Relaxed crystal structures

BaGaH5 (Pmn21), relaxed in r2SCAN:
{"group": "Pmn2_1", "cell": {"a": 4.991, "b": 8.624, "c": 4.563}, "sites": [["Ba", "2a", 0, 0.1625, 0], ["Ga", "2a", 0, 0.6414, 0.0893], ["H", "2a", 0, 0.4716, 0.9724], ["H", "2a", 0, 0.6585, 0.4359], ["H", "2a", 0, 0.9838, 0.4965], ["H", "4b", 0.2428, 0.2647, 0.4841]]}

Ba2PdH4 (P21/m), relaxed in r2SCAN:
{"group": "P2_1/m", "cell": {"a": 5.581, "b": 5.699, "c": 7.918, "beta": 97.57}, "sites": [["Ba", "2e", 0.2807, 0.25, 0.5117], ["Ba", "2e", 0.769, 0.25, 0.1115], ["Pd", "2e", 0.1743, 0.75, 0.2686], ["H", "2e", 0.8823, 0.75, 0.1653], ["H", "2e", 0.2216, 0.75, 0.5089], ["H", "4f", 0.3645, -0.0103, 0.2239]]}

Ba3RhH5 (I4/mcm), relaxed in r2SCAN:
{"group": "I4/mcm", "cell": {"a": 7.641, "c": 11.304}, "sites": [["Ba", "4a", 0, 0, 0.25], ["Ba", "8h", 0.6697, 0.1697, 0], ["Rh", "4b", 0, 0.5, 0.25], ["H", "4c", 0, 0, 0], ["H", "16l", 0.1192, 0.6192, 0.1448]]}

Ba3CoH5 (I4/mcm), relaxed in r2SCAN:
{"group": "I4/mcm", "cell": {"a": 7.659, "c": 10.824}, "sites": [["Ba", "4a", 0, 0, 0.25], ["Ba", "8h", 0.6724, 0.1724, 0], ["Co", "4b", 0, 0.5, 0.25], ["H", "4c", 0, 0, 0], ["H", "16l", 0.1145, 0.6145, 0.151]]}

Ba2RhH5 (Pmn21), relaxed in r2SCAN:
{"group": "Pmn2_1", "cell": {"a": 7.987, "b": 5.719, "c": 5.716}, "sites": [["Ba", "4b", 0.2498, 0.7462, 0], ["Rh", "2a", 0, 0.2563, 0.0096], ["H", "4b", 0.2102, 0.2431, 0.9972], ["H", "2a", 0, 0.4824, 0.2351], ["H", "2a", 0, 0.4522, 0.7906], ["H", "2a", 0, 0.0366, 0.2055]]}
